Relaxed surfaces of SnPt3 (Pm-3m)

Miller indices refer to the conventional cell with roughly a = 4.0 Å. A slab's termination, or an adsorbate's site, needn't be the most stable one. Unless it was free, the lattice is the bulk crystal's, which may come from another functional.

A (111) slab (18 Pt and 6 Sn atoms), relaxed in r2SCAN:
24
Lattice="5.6926 0 0 2.8463 4.9299 0 0 0 25.9" pbc="T T F"
Sn 0 0 6.968
Pt 4.276 2.468 7.191
Pt 7.11 2.468 7.191
Pt 5.693 4.923 7.191
Sn 5.693 3.287 9.4
Pt 1.417 0.818 9.494
Pt 4.275 0.818 9.494
Pt 2.846 3.293 9.494
Sn 2.846 1.643 11.788
Pt 5.693 1.649 11.793
Pt 4.274 4.105 11.793
Pt 7.111 4.105 11.793
Sn 0 0 14.112
Pt 4.274 2.468 14.107
Pt 7.111 2.468 14.107
Pt 5.693 4.924 14.107
Pt 1.429 0.825 16.406
Pt 4.264 0.825 16.406
Pt 2.846 3.28 16.406
Sn 5.693 3.287 16.5
Pt 5.693 1.65 18.708
Pt 4.276 4.105 18.708
Pt 7.11 4.105 18.708
Sn 2.846 1.643 18.932

A (111) slab with Sn2 beyond the crystal's formula (30 Pt and 12 Sn atoms), relaxed in r2SCAN:
42
Lattice="5.6926 0 0 0 9.8599 0 0 0 28.224" pbc="T T F"
Sn 0 9.84 7.364
Pt 0 1.669 9.382
Sn 2.846 1.705 9.401
Sn 0 6.515 9.379
Pt 1.454 9.022 9.395
Pt 4.238 9.022 9.395
Pt 1.409 4.096 9.54
Pt 4.284 4.096 9.54
Pt 2.846 6.605 9.556
Pt 0 8.213 11.735
Pt 1.423 0.82 11.759
Pt 4.27 0.82 11.759
Sn 0 3.288 11.787
Pt 2.846 3.283 11.85
Pt 1.421 5.747 11.822
Pt 4.271 5.747 11.822
Sn 2.846 8.211 11.81
Sn 0 0 14.112
Pt 2.846 0 14.112
Pt 1.411 2.429 14.124
Pt 4.282 2.429 14.124
Pt 0 4.93 14.112
Sn 2.846 4.93 14.112
Pt 1.411 7.431 14.1
Pt 4.282 7.431 14.1
Sn 2.846 1.649 16.414
Pt 1.421 4.113 16.402
Pt 4.271 4.113 16.402
Sn 0 6.571 16.437
Pt 2.846 6.577 16.374
Pt 0 1.647 16.489
Pt 1.423 9.04 16.465
Pt 4.27 9.04 16.465
Pt 2.846 3.255 18.668
Pt 1.409 5.764 18.684
Pt 4.284 5.764 18.684
Pt 1.454 0.838 18.829
Pt 4.238 0.838 18.829
Sn 0 3.345 18.845
Pt 0 8.191 18.842
Sn 2.846 8.155 18.823
Sn 0 0.019 20.86

A (111) slab with Pt8 beyond the crystal's formula (32 Pt and 8 Sn atoms), relaxed in r2SCAN:
40
Lattice="5.6926 0 0 0 9.8599 0 0 0 23.576" pbc="T T F"
Sn 2.846 4.957 7.032
Pt 0 0.036 7.196
Pt 2.846 0.022 7.225
Pt 1.392 2.439 7.218
Pt 4.301 2.439 7.218
Pt 0 4.978 7.191
Pt 1.411 7.506 7.174
Pt 4.281 7.506 7.174
Sn 2.846 1.636 9.436
Sn 0 6.61 9.376
Pt 2.846 6.562 9.414
Pt 1.433 4.101 9.462
Pt 4.26 4.101 9.462
Pt 0 1.643 9.592
Pt 1.419 9.057 9.558
Pt 4.274 9.057 9.558
Pt 1.428 5.755 11.704
Pt 4.265 5.755 11.704
Sn 0 3.287 11.788
Pt 2.846 3.287 11.788
Pt 0 8.217 11.788
Sn 2.846 8.217 11.788
Pt 1.428 0.818 11.872
Pt 4.265 0.818 11.872
Pt 0 4.93 13.984
Pt 1.419 7.376 14.018
Pt 4.274 7.376 14.018
Pt 1.433 2.472 14.114
Pt 4.26 2.472 14.114
Sn 2.846 4.937 14.14
Pt 2.846 0.012 14.162
Sn 0 9.823 14.2
Pt 0 1.595 16.385
Pt 1.392 4.135 16.358
Pt 4.301 4.135 16.358
Pt 0 6.537 16.38
Pt 2.846 6.551 16.351
Pt 1.411 8.928 16.402
Pt 4.281 8.928 16.402
Sn 2.846 1.617 16.544

A (111) slab with Sn6 beyond the crystal's formula (24 Pt and 14 Sn atoms), relaxed in r2SCAN:
38
Lattice="5.6926 0 0 0 9.8599 0 0 0 30.548" pbc="T T F"
Sn 2.846 2.017 9.452
Sn 0 9.795 9.484
Sn 0 6.329 9.604
Pt 1.458 0.861 11.563
Pt 4.234 0.861 11.563
Pt 2.846 3.347 11.745
Pt 1.448 5.74 11.73
Pt 4.245 5.74 11.73
Pt 0 8.165 11.693
Sn 0 3.27 11.831
Sn 2.846 8.222 11.803
Sn 0 0.015 14.001
Pt 1.434 2.416 14.108
Pt 4.258 2.416 14.108
Pt 0 4.919 14.087
Sn 2.846 4.918 14.146
Pt 1.423 7.395 14.136
Pt 4.27 7.395 14.136
Pt 2.846 9.847 14.076
Pt 1.424 4.108 16.412
Pt 4.269 4.108 16.412
Sn 0 6.585 16.402
Pt 1.412 9.087 16.439
Pt 4.281 9.087 16.439
Sn 2.846 1.628 16.547
Pt 0 1.656 16.472
Pt 2.846 6.584 16.461
Sn 0 3.281 18.745
Sn 2.846 8.233 18.717
Pt 1.398 5.764 18.818
Pt 4.294 5.764 18.818
Pt 0 8.156 18.803
Pt 2.846 3.338 18.855
Pt 1.388 0.782 18.985
Pt 4.305 0.782 18.985
Sn 2.846 5.174 20.944
Sn 2.846 1.709 21.064
Sn 0 9.486 21.096

A (111) slab with Sn2 beyond the crystal's formula (18 Pt and 8 Sn atoms), relaxed in r2SCAN:
26
Lattice="5.6926 0 0 2.8463 4.9299 0 0 0 30.548" pbc="T T F"
Sn 0 0 7.377
Pt 1.447 0.835 9.414
Pt 4.246 0.835 9.414
Pt 2.846 3.26 9.414
Sn 5.693 3.287 9.448
Sn 2.846 1.643 11.831
Pt 5.693 1.641 11.78
Pt 4.267 4.11 11.78
Pt 7.118 4.11 11.78
Sn 0 0 14.11
Pt 4.273 2.467 14.115
Pt 7.112 2.467 14.115
Pt 5.693 4.926 14.115
Pt 1.42 0.82 16.433
Pt 4.273 0.82 16.433
Pt 2.846 3.291 16.433
Sn 5.693 3.287 16.438
Sn 2.846 1.643 18.717
Pt 5.693 1.646 18.768
Pt 4.272 4.107 18.768
Pt 7.114 4.107 18.768
Sn 0 0 21.1
Pt 2.846 0.027 21.134
Pt 1.447 2.451 21.134
Pt 4.246 2.451 21.134
Sn 5.693 3.287 23.171
